Relaxed structures from a DFT study of N on Sb's site at the coherent twin boundary on (111) in GaSb (F-43m)

They can include metastable forms and reference structures, such as a clean host or a free molecule. Learned potentials proposed many of the starting structures, and made any amorphous part.

A guest at one site (Ga120NSb119), relaxed in r2SCAN:
240
Lattice="13.009 -7.5107 0 0 15.0215 0 0 0 35.4334" pbc="T T T"
Ga 6.51 -3.757 0
Ga 10.862 -3.767 0.043
Ga 0.006 0.003 0.014
Ga 4.332 0.003 0.014
Ga 8.677 -0.003 0.001
Ga 2.169 3.749 0.014
Ga 6.485 3.743 0.043
Ga 10.837 3.753 0.001
Ga 0.002 7.515 0
Ga 4.336 7.515 0.001
Ga 8.67 7.507 0.001
Ga 2.169 11.29 0.043
Sb 6.513 -3.759 2.654
Sb 10.88 -3.778 2.714
Sb 0.003 0.001 2.678
Sb 4.334 0.001 2.678
Sb 8.68 -0.005 2.654
Sb 6.467 3.733 2.714
Sb 2.169 3.752 2.678
Sb 10.833 3.751 2.654
Sb 0.001 7.519 2.654
Sb 4.336 7.519 2.654
Sb 8.666 7.506 2.654
Sb 2.169 11.31 2.714
Ga 8.681 -5.013 3.546
Ga 6.512 -1.255 3.533
Ga 10.851 -1.255 3.546
Ga 8.666 2.497 3.546
Ga 2.169 6.266 3.533
Ga 6.496 6.256 3.546
Ga 10.835 6.255 3.533
Ga -0.001 10.024 3.546
Ga 4.339 10.024 3.546
Ga 2.169 -1.192 3.637
Ga 0.053 2.474 3.637
Ga 4.285 2.474 3.638
Sb 6.507 -1.253 6.178
Sb 10.85 -1.252 6.196
Sb 8.668 2.496 6.196
Sb 13.006 2.512 6.196
Sb 2.168 6.262 6.178
Sb 6.495 6.258 6.196
Sb 10.838 6.257 6.178
Sb 4.341 10.023 6.196
Sb 8.679 10.007 6.196
Sb 2.169 -1.168 6.333
Sb 0.073 2.462 6.333
Sb 4.264 2.462 6.334
Ga 4.342 -2.493 7.081
Ga 8.677 -2.505 7.063
Ga 6.499 1.243 7.082
Ga 10.842 1.252 7.079
Ga 0.012 5.007 7.082
Ga 4.326 5.007 7.082
Ga 8.67 5.006 7.062
Ga 13.005 5.018 7.081
Ga 2.169 8.766 7.063
Ga 6.506 8.763 7.079
Ga 10.848 8.753 7.081
Ga 2.169 1.252 7.648
Sb 10.996 -6.276 9.738
Sb 8.69 -2.514 9.732
Sb 4.273 -2.361 9.738
Sb 6.349 1.236 9.739
N 2.167 1.251 9.747
Sb 10.84 1.253 9.744
Sb 0.091 4.882 9.738
Sb 4.244 4.881 9.738
Sb 8.654 4.997 9.731
Sb 2.168 8.783 9.732
Sb 6.504 8.762 9.744
Sb 0.062 12.661 9.738
Ga 2.167 -0.719 10.436
Ga 0.461 2.237 10.436
Ga 3.872 2.236 10.435
Ga 8.755 -5.031 10.611
Ga 6.514 -1.258 10.614
Ga 10.901 -1.312 10.611
Ga 8.587 2.48 10.612
Ga 6.442 6.197 10.612
Ga 2.167 6.271 10.614
Ga 10.829 6.252 10.614
Ga 0.021 10.098 10.611
Ga 4.314 10.098 10.611
Sb 2.169 -1.153 13.14
Sb 0.086 2.455 13.14
Sb 4.252 2.455 13.138
Sb 10.856 -1.256 13.257
Sb 6.497 -1.247 13.266
Sb 8.661 2.493 13.257
Sb 13.006 2.52 13.257
Sb 2.168 6.25 13.266
Sb 6.489 6.255 13.257
Sb 10.849 6.264 13.266
Sb 4.34 10.031 13.257
Sb 8.685 10.004 13.257
Ga 10.898 -3.788 14.056
Ga 6.515 -3.749 14.142
Ga 8.672 -0.013 14.142
Ga 6.448 3.723 14.055
Ga 10.83 3.762 14.142
Ga 0.011 7.517 14.142
Ga 4.325 7.517 14.142
Ga 8.672 7.499 14.142
Ga 2.168 11.332 14.056
Ga 0.015 0.009 14.15
Ga 4.32 0.01 14.15
Ga 2.169 3.737 14.15
Sb 10.873 -3.774 16.74
Sb 6.472 3.737 16.739
Sb 2.168 11.304 16.739
Sb 6.511 -3.757 16.797
Sb 0.002 0.001 16.802
Sb 4.334 0.002 16.802
Sb 8.678 -0.004 16.797
Sb 2.168 3.753 16.802
Sb 10.834 3.753 16.797
Sb 0.001 7.518 16.797
Sb 4.335 7.518 16.797
Sb 8.667 7.506 16.797
Ga 10.84 -6.26 17.677
Ga 4.336 -2.503 17.677
Ga 8.699 -2.519 17.654
Ga 2.167 1.252 17.693
Ga 6.503 1.251 17.677
Ga 10.84 1.252 17.687
Ga 0 5.007 17.677
Ga 4.335 5.007 17.677
Ga 8.646 4.992 17.654
Ga 2.168 8.793 17.654
Ga 6.504 8.763 17.687
Ga -0.001 12.519 17.677
Sb 10.84 -6.258 20.336
Sb 8.685 -2.511 20.321
Sb 13.007 -2.504 20.336
Sb 2.168 1.252 20.349
Sb 6.505 1.253 20.336
Sb 10.84 1.252 20.344
Sb 4.338 5.007 20.336
Sb 8.66 5 20.321
Sb 2.168 8.777 20.321
Sb 6.504 8.762 20.344
Sb 0.001 12.516 20.336
Sb 4.335 12.516 20.336
Ga 8.673 -5.008 21.229
Ga 13.007 -5.007 21.23
Ga 6.511 -1.257 21.211
Ga 10.841 -1.253 21.229
Ga 4.336 2.504 21.23
Ga 8.671 2.503 21.229
Ga 2.167 6.267 21.211
Ga 6.503 6.258 21.229
Ga 10.833 6.254 21.211
Ga -0.001 10.015 21.229
Ga 4.335 10.015 21.229
Ga 2.167 13.768 21.231
Sb 8.673 -5.007 23.887
Sb 2.168 -1.253 23.888
Sb 6.508 -1.254 23.874
Sb 10.841 -1.253 23.887
Sb -0.001 2.504 23.888
Sb 4.337 2.504 23.888
Sb 8.672 2.503 23.887
Sb 2.168 6.263 23.874
Sb 6.504 6.258 23.887
Sb 10.837 6.256 23.874
Sb 0 10.014 23.887
Sb 4.336 10.014 23.887
Ga 6.504 -3.755 24.778
Ga 10.84 -3.756 24.78
Ga 4.339 -0.003 24.776
Ga 8.671 -0.002 24.779
Ga 2.167 3.759 24.776
Ga 6.504 3.755 24.78
Ga 10.84 3.756 24.779
Ga 0 7.51 24.778
Ga 4.334 7.51 24.779
Ga 8.673 7.509 24.779
Ga 13.004 7.508 24.776
Ga 2.167 11.265 24.78
Sb 6.506 -3.755 27.456
Sb 10.842 -3.756 27.456
Sb 4.34 -0.002 27.455
Sb 8.673 -0.001 27.457
Sb 2.169 3.759 27.455
Sb 6.505 3.755 27.456
Sb 10.841 3.756 27.456
Sb 0.002 7.511 27.456
Sb 4.336 7.511 27.457
Sb 8.674 7.509 27.456
Sb 13.006 7.508 27.455
Sb 2.169 11.266 27.456
Ga 8.675 -5.007 28.348
Ga 2.169 -1.251 28.346
Ga 10.843 -1.253 28.348
Ga 0.002 2.503 28.346
Ga 4.337 2.503 28.346
Ga 8.673 2.503 28.348
Ga 6.505 6.258 28.348
Ga 0.001 10.015 28.348
Ga 4.337 10.015 28.348
Ga 6.508 -1.253 28.357
Ga 2.169 6.262 28.357
Ga 10.84 6.258 28.357
Sb 8.675 -5.009 31.005
Sb 2.168 -1.252 31.003
Sb 6.509 -1.255 31.016
Sb 10.843 -1.254 31.005
Sb 0.001 2.502 31.003
Sb 4.336 2.503 31.003
Sb 8.67 2.501 31.005
Sb 2.168 6.264 31.016
Sb 6.502 6.257 31.005
Sb 10.836 6.255 31.016
Sb 0 10.016 31.005
Sb 4.336 10.016 31.005
Ga 10.844 -6.259 31.898
Ga 4.336 -2.502 31.898
Ga 8.682 -2.509 31.904
Ga 2.169 1.251 31.891
Ga 6.503 1.252 31.898
Ga 10.841 1.251 31.888
Ga 0.001 5.005 31.898
Ga 4.336 5.005 31.898
Ga 8.664 5.001 31.904
Ga 2.169 8.773 31.904
Ga 6.505 8.762 31.888
Ga 0.002 12.519 31.898
Sb 2.169 1.251 34.55
Sb 10.841 1.251 34.543
Sb 6.505 8.762 34.543
Sb 10.844 -6.262 34.559
Sb 4.337 -2.501 34.559
Sb 8.691 -2.514 34.567
Sb 6.502 1.249 34.559
Sb 0.004 5.005 34.559
Sb 4.334 5.005 34.559
Sb 8.656 4.996 34.567
Sb 2.169 8.782 34.567
Sb 0 12.52 34.559

A guest at one site (Ga120NSb119), relaxed in r2SCAN:
240
Lattice="13.009 -7.5107 0 0 15.0215 0 0 0 35.4334" pbc="T T T"
Ga 10.845 -3.76 0.006
Ga 6.507 -3.749 0.006
Ga 0 0 0.004
Ga 8.674 0 0.004
Ga 10.837 3.751 0.006
Ga 0.007 7.511 0.006
Ga 4.337 7.512 0.004
Ga 8.667 7.511 0.006
Ga 2.166 11.272 0.006
Ga 4.337 0.062 0.09
Ga 2.222 3.725 0.09
Ga 6.452 3.725 0.09
Sb 6.506 -3.756 2.658
Sb 10.84 -3.756 2.658
Sb 0.016 0.009 2.653
Sb 8.657 0.009 2.654
Sb 10.843 3.755 2.658
Sb 0.001 7.513 2.658
Sb 4.336 7.493 2.654
Sb 8.673 7.513 2.658
Sb 2.168 11.266 2.657
Sb 4.337 0.093 2.786
Sb 2.249 3.709 2.786
Sb 6.425 3.71 2.786
Ga 8.674 -5.006 3.546
Ga 2.187 -1.252 3.536
Ga 6.488 -1.252 3.537
Ga 10.829 -1.243 3.514
Ga 0.009 2.52 3.536
Ga 8.666 2.52 3.537
Ga 2.159 6.245 3.537
Ga 6.515 6.245 3.537
Ga 10.854 6.267 3.514
Ga 0.001 10.015 3.546
Ga 4.338 10 3.514
Ga 4.338 2.504 4.101
Sb 8.674 -5.008 6.195
Sb 10.824 -1.242 6.162
Sb 2.251 -1.121 6.174
Sb 6.424 -1.121 6.174
Sb 0.155 2.509 6.174
N 4.337 2.504 6.184
Sb 8.519 2.51 6.175
Sb 2.241 6.124 6.175
Sb 6.433 6.122 6.175
Sb 10.859 6.269 6.161
Sb 0 10.016 6.195
Sb 4.337 9.995 6.162
Ga 2.63 1.519 6.881
Ga 6.045 1.518 6.881
Ga 4.338 4.476 6.88
Ga 13.004 -2.498 7.029
Ga 8.682 5.012 7.03
Ga 4.338 12.51 7.029
Ga 10.927 -6.243 7.058
Ga 8.62 -2.438 7.058
Ga 10.757 1.268 7.057
Ga 2.198 8.684 7.058
Ga 6.477 8.682 7.057
Ga 0.057 12.585 7.058
Sb 2.261 1.305 9.61
Sb 6.411 1.306 9.611
Sb 4.337 4.899 9.611
Sb 10.863 -6.251 9.724
Sb 8.655 -2.489 9.724
Sb 12.994 -2.495 9.701
Sb 10.819 1.26 9.724
Sb 8.688 5.016 9.701
Sb 2.172 8.74 9.724
Sb 6.501 8.74 9.724
Sb 0.018 12.532 9.724
Sb 4.337 12.501 9.701
Ga 8.672 -5.008 10.596
Ga 2.194 -1.209 10.551
Ga 6.478 -1.208 10.551
Ga 10.83 -1.247 10.608
Ga 0.051 2.504 10.551
Ga 8.621 2.504 10.551
Ga 2.193 6.214 10.551
Ga 6.479 6.214 10.551
Ga 10.851 6.264 10.608
Ga -0.001 10.014 10.596
Ga 4.336 10.002 10.608
Ga 4.335 2.503 10.715
Sb 2.175 -1.229 13.222
Sb 6.5 -1.229 13.222
Sb 0.023 2.498 13.222
Sb 8.651 2.498 13.222
Sb 2.186 6.243 13.222
Sb 6.489 6.243 13.222
Sb 8.673 -5.007 13.25
Sb 10.841 -1.251 13.257
Sb 4.337 2.504 13.336
Sb 10.842 6.26 13.258
Sb 0.001 10.015 13.25
Sb 4.337 10.014 13.257
Ga 10.856 -3.764 14.12
Ga 6.505 -3.738 14.12
Ga 0.006 0.003 14.135
Ga 8.667 0.003 14.135
Ga 10.826 3.746 14.12
Ga 0.015 7.502 14.121
Ga 4.337 7.504 14.135
Ga 8.658 7.502 14.121
Ga 2.168 11.283 14.12
Ga 4.336 -0.011 14.163
Ga 2.158 3.761 14.163
Ga 6.514 3.761 14.163
Sb 10.847 -3.759 16.786
Sb 6.505 -3.748 16.786
Sb 0.002 0.001 16.794
Sb 4.337 -0.007 16.816
Sb 8.672 0.001 16.794
Sb 2.163 3.759 16.816
Sb 6.511 3.759 16.816
Sb 10.835 3.752 16.786
Sb 0.006 7.507 16.786
Sb 4.337 7.509 16.794
Sb 8.667 7.507 16.786
Sb 2.169 11.273 16.786
Ga 8.676 -2.506 17.677
Ga 13.004 -2.501 17.696
Ga 10.844 1.249 17.677
Ga 2.166 1.251 17.694
Ga 6.506 1.251 17.694
Ga 4.336 5.009 17.693
Ga 8.677 5.01 17.696
Ga 13.005 5.005 17.677
Ga 2.168 8.767 17.677
Ga 6.504 8.767 17.677
Ga 10.837 8.76 17.677
Ga 4.336 12.512 17.696
Sb 8.674 -2.505 20.34
Sb 10.843 1.251 20.34
Sb 13.007 5.006 20.34
Sb 2.168 8.765 20.34
Sb 6.505 8.765 20.34
Sb 10.839 8.761 20.34
Sb 13.006 -2.502 20.354
Sb 2.167 1.251 20.352
Sb 6.505 1.251 20.352
Sb 4.336 5.008 20.352
Sb 8.676 5.009 20.354
Sb 4.336 12.514 20.354
Ga 8.672 -5.008 21.234
Ga 13.005 -5.009 21.236
Ga 6.507 -1.254 21.236
Ga 10.837 -1.25 21.238
Ga 4.336 2.503 21.239
Ga 8.675 2.502 21.236
Ga 2.167 6.262 21.236
Ga 6.504 6.262 21.236
Ga 10.844 6.261 21.238
Ga -0.001 10.014 21.234
Ga 4.336 10.01 21.238
Ga 2.164 13.767 21.236
Sb 8.672 -5.007 23.894
Sb 13.007 -5.01 23.895
Sb 6.507 -1.252 23.896
Sb 10.839 -1.251 23.896
Sb 4.336 2.504 23.896
Sb 8.674 2.501 23.896
Sb 2.169 6.261 23.896
Sb 6.503 6.261 23.896
Sb 10.842 6.26 23.896
Sb 0 10.014 23.894
Sb 4.336 10.012 23.896
Sb 2.165 13.769 23.895
Ga 10.84 -3.755 24.788
Ga 4.335 -0.002 24.785
Ga 8.673 -0.001 24.798
Ga 13.008 -0.001 24.788
Ga 2.165 3.756 24.785
Ga 6.505 3.756 24.785
Ga 10.84 3.755 24.788
Ga 4.335 7.512 24.798
Ga 8.672 7.51 24.788
Ga 13.007 7.51 24.798
Ga 2.168 11.266 24.788
Ga 6.503 11.266 24.788
Sb 6.505 -3.753 27.465
Sb 10.842 -3.756 27.465
Sb 4.336 0 27.462
Sb 8.677 -0.002 27.478
Sb 2.168 3.756 27.462
Sb 6.505 3.756 27.462
Sb 10.839 3.755 27.465
Sb 0.002 7.51 27.465
Sb 4.336 7.516 27.477
Sb 8.671 7.51 27.465
Sb 13.004 7.508 27.477
Sb 2.168 11.268 27.465
Ga 8.673 -5.006 28.356
Ga 2.171 -1.25 28.361
Ga 6.503 -1.25 28.361
Ga 10.85 -1.256 28.369
Ga 0.002 2.505 28.361
Ga 4.337 2.504 28.351
Ga 8.672 2.505 28.362
Ga 2.169 6.258 28.361
Ga 6.505 6.258 28.362
Ga 10.833 6.255 28.369
Ga 0.001 10.015 28.355
Ga 4.337 10.025 28.369
Sb 8.672 -5.007 31.009
Sb 10.857 -1.261 31.029
Sb 2.168 -1.249 31.019
Sb 6.504 -1.249 31.019
Sb 0.001 2.503 31.019
Sb 4.336 2.504 31.007
Sb 8.67 2.503 31.019
Sb 10.824 6.249 31.029
Sb 2.17 6.258 31.019
Sb 6.502 6.258 31.019
Sb -0.001 10.014 31.009
Sb 4.336 10.034 31.029
Ga 4.336 -2.48 31.938
Ga 8.676 -2.503 31.897
Ga 10.843 1.249 31.897
Ga 2.173 1.255 31.903
Ga 6.5 1.255 31.903
Ga 0.02 4.996 31.938
Ga 4.336 5.002 31.903
Ga 8.653 4.996 31.938
Ga 13.005 5.007 31.897
Ga 2.17 8.766 31.897
Ga 6.503 8.766 31.897
Ga 10.839 8.76 31.897
Sb 4.336 -2.461 34.609
Sb 8.678 -2.503 34.551
Sb 10.844 1.247 34.551
Sb 2.171 1.254 34.565
Sb 6.502 1.254 34.566
Sb 0.036 4.986 34.61
Sb 4.336 5.004 34.566
Sb 8.636 4.986 34.61
Sb 13.003 5.007 34.551
Sb 2.171 8.767 34.551
Sb 6.502 8.768 34.551
Sb 10.838 8.758 34.551

A guest at one site (Ga120NSb119), relaxed in r2SCAN:
240
Lattice="13.009 -7.5107 0 0 15.0215 0 0 0 35.4334" pbc="T T T"
Ga 10.848 -3.759 0.008
Ga 6.506 -3.749 0.007
Ga 0.002 0 0.001
Ga 4.338 -0.002 -0.002
Ga 8.674 0 0.001
Ga 2.168 3.756 -0.003
Ga 6.507 3.756 -0.003
Ga 10.836 3.752 0.007
Ga 0.007 7.507 0.007
Ga 4.338 7.51 0.001
Ga 8.668 7.507 0.008
Ga 2.17 11.273 0.007
Sb 10.852 -3.762 2.669
Sb 6.506 -3.744 2.669
Sb 0 -0.001 2.661
Sb 4.337 -0.003 2.657
Sb 8.674 -0.001 2.661
Sb 10.832 3.749 2.669
Sb 2.166 3.757 2.657
Sb 6.508 3.757 2.657
Sb 0.011 7.505 2.669
Sb 4.337 7.511 2.661
Sb 8.663 7.505 2.669
Sb 2.169 11.278 2.669
Ga 8.674 -5.007 3.542
Ga 10.845 -1.253 3.544
Ga 4.338 2.504 3.523
Ga 10.839 6.257 3.544
Ga 0.001 10.014 3.542
Ga 4.338 10.018 3.544
Ga 2.168 -1.237 3.569
Ga 6.507 -1.237 3.569
Ga 0.014 2.495 3.569
Ga 8.662 2.495 3.568
Ga 2.183 6.253 3.569
Ga 6.492 6.253 3.569
Sb 8.673 -5.007 6.195
Sb 10.842 -1.253 6.196
Sb 2.173 -1.227 6.233
Sb 6.501 -1.227 6.233
Sb 0.025 2.494 6.233
Sb 4.337 2.503 6.182
Sb 8.649 2.494 6.233
Sb 2.188 6.242 6.233
Sb 6.485 6.242 6.233
Sb 10.84 6.258 6.196
Sb 0.001 10.014 6.195
Sb 4.337 10.015 6.196
Ga 10.846 -6.258 7.084
Ga 4.338 -2.505 7.093
Ga 8.671 -2.501 7.085
Ga 10.839 1.253 7.085
Ga 0 5.008 7.093
Ga 8.675 5.008 7.093
Ga 2.17 8.759 7.085
Ga 6.505 8.759 7.085
Ga 0.004 12.521 7.084
Ga 2.217 1.279 7.171
Ga 6.459 1.279 7.17
Ga 4.338 4.953 7.17
Sb 4.336 -2.488 9.761
Sb 8.675 -2.502 9.754
Sb 10.84 1.247 9.754
Sb 0.014 4.999 9.761
Sb 8.659 4.999 9.76
Sb 13.005 5.009 9.754
Sb 2.171 8.764 9.754
Sb 6.5 8.764 9.754
Sb 10.84 8.758 9.753
Sb 2.245 1.296 9.885
Sb 6.426 1.296 9.884
Sb 4.336 4.917 9.884
Ga 10.852 -1.26 10.629
Ga 2.155 -1.24 10.642
Ga 6.515 -1.24 10.642
Ga 0.004 2.486 10.642
Ga 8.666 2.486 10.641
Ga 13.007 2.502 10.635
Ga 2.184 6.262 10.642
Ga 6.486 6.262 10.641
Ga 10.828 6.251 10.629
Ga 4.335 10.028 10.629
Ga 8.671 10.013 10.635
Ga 4.334 2.502 11.189
Sb 8.673 -5.008 13.282
Sb 10.855 -1.26 13.277
Sb 2.238 -1.117 13.278
Sb 6.434 -1.118 13.278
Sb 0.152 2.497 13.278
N 4.336 2.504 13.274
Sb 8.52 2.498 13.278
Sb 2.249 6.131 13.278
Sb 6.423 6.13 13.278
Sb 10.826 6.251 13.276
Sb -0.001 10.015 13.282
Sb 4.337 10.03 13.277
Ga 4.335 0.53 13.97
Ga 2.627 3.489 13.97
Ga 6.044 3.489 13.97
Ga 10.92 -3.776 14.15
Ga 8.674 -0.002 14.14
Ga 4.335 7.513 14.14
Ga 13.006 7.509 14.141
Ga 2.189 11.345 14.15
Ga 6.482 -3.678 14.15
Ga 10.76 3.735 14.151
Ga 0.056 7.453 14.15
Ga 8.614 7.451 14.151
Sb 4.336 0.1 16.677
Sb 2.255 3.706 16.677
Sb 6.419 3.706 16.677
Sb 10.851 -3.766 16.798
Sb 6.508 -3.741 16.798
Sb 0.009 0.005 16.799
Sb 8.663 0.005 16.798
Sb 10.831 3.744 16.798
Sb 0.014 7.507 16.798
Sb 4.336 7.5 16.798
Sb 8.658 7.507 16.798
Sb 2.165 11.28 16.798
Ga 4.336 -2.438 17.593
Ga 0.056 4.974 17.593
Ga 8.616 4.975 17.594
Ga 8.682 -2.496 17.681
Ga 10.838 1.238 17.681
Ga 2.183 1.26 17.689
Ga 6.489 1.261 17.689
Ga 4.336 4.989 17.688
Ga 12.999 5.015 17.681
Ga 10.843 8.75 17.681
Ga 2.18 8.766 17.681
Ga 6.491 8.767 17.681
Sb 4.336 -2.466 20.278
Sb 8.679 -2.505 20.336
Sb 10.845 1.247 20.336
Sb 2.17 1.253 20.341
Sb 6.502 1.253 20.341
Sb 0.033 4.988 20.278
Sb 4.336 5.004 20.34
Sb 8.64 4.988 20.278
Sb 13.003 5.006 20.336
Sb 2.17 8.768 20.336
Sb 6.502 8.768 20.336
Sb 10.837 8.757 20.336
Ga 8.672 -5.008 21.224
Ga 2.167 -1.251 21.216
Ga 6.504 -1.251 21.216
Ga 10.867 -1.268 21.193
Ga 0 2.502 21.216
Ga 4.336 2.503 21.232
Ga 8.671 2.502 21.216
Ga 10.814 6.243 21.193
Ga 2.169 6.258 21.216
Ga 6.503 6.258 21.216
Ga -0.001 10.013 21.223
Ga 4.336 10.044 21.193
Sb 8.673 -5.008 23.88
Sb 2.17 -1.254 23.874
Sb 6.503 -1.254 23.874
Sb 10.854 -1.26 23.858
Sb 0 2.505 23.874
Sb 4.336 2.503 23.886
Sb 8.673 2.505 23.874
Sb 2.166 6.258 23.874
Sb 6.506 6.258 23.874
Sb 10.828 6.251 23.858
Sb 0 10.014 23.88
Sb 4.336 10.028 23.858
Ga 6.504 -3.755 24.77
Ga 10.841 -3.757 24.77
Ga 4.336 -0.002 24.773
Ga 8.679 -0.005 24.752
Ga 2.167 3.755 24.773
Ga 6.505 3.755 24.773
Ga 10.84 3.754 24.77
Ga 0 7.509 24.77
Ga 4.336 7.518 24.752
Ga 8.672 7.509 24.77
Ga 13.001 7.506 24.752
Ga 2.168 11.266 24.77
Sb 6.505 -3.756 27.447
Sb 10.842 -3.755 27.447
Sb 4.337 -0.002 27.449
Sb 8.677 -0.002 27.434
Sb 2.168 3.756 27.449
Sb 6.507 3.756 27.449
Sb 10.842 3.756 27.447
Sb 0 7.51 27.447
Sb 4.337 7.514 27.434
Sb 8.674 7.51 27.447
Sb 13.007 7.509 27.434
Sb 2.17 11.266 27.447
Ga 8.674 -5.007 28.339
Ga 2.166 -1.251 28.337
Ga 6.51 -1.251 28.337
Ga 10.842 -1.251 28.339
Ga 0 2.5 28.337
Ga 4.338 2.504 28.339
Ga 8.676 2.5 28.337
Ga 2.172 6.262 28.337
Ga 6.504 6.262 28.337
Ga 10.843 6.26 28.339
Ga 0.002 10.014 28.339
Ga 4.338 10.014 28.339
Sb 8.673 -5.008 30.997
Sb 6.508 -1.252 30.995
Sb 10.84 -1.252 30.996
Sb -0.001 2.501 30.995
Sb 4.337 2.503 30.995
Sb 8.675 2.5 30.995
Sb 2.17 6.261 30.995
Sb 6.504 6.261 30.995
Sb 10.842 6.259 30.996
Sb 0 10.014 30.997
Sb 4.337 10.013 30.996
Sb 2.166 13.769 30.995
Ga 10.84 -6.26 31.889
Ga 4.337 -2.503 31.88
Ga 8.675 -2.505 31.889
Ga 2.169 1.252 31.884
Ga 6.506 1.251 31.884
Ga 10.844 1.251 31.889
Ga 0.001 5.007 31.88
Ga 4.337 5.007 31.884
Ga 8.673 5.007 31.88
Ga 2.169 8.764 31.889
Ga 6.506 8.764 31.889
Ga -0.001 12.517 31.889
Sb 4.337 -2.504 34.541
Sb 8.677 -2.506 34.55
Sb 10.845 1.249 34.55
Sb 2.169 1.251 34.544
Sb 6.505 1.251 34.544
Sb 0.001 5.007 34.541
Sb 4.337 5.007 34.544
Sb 8.673 5.007 34.54
Sb 13.006 5.005 34.55
Sb 2.17 8.766 34.55
Sb 6.505 8.766 34.55
Sb 10.838 8.76 34.55
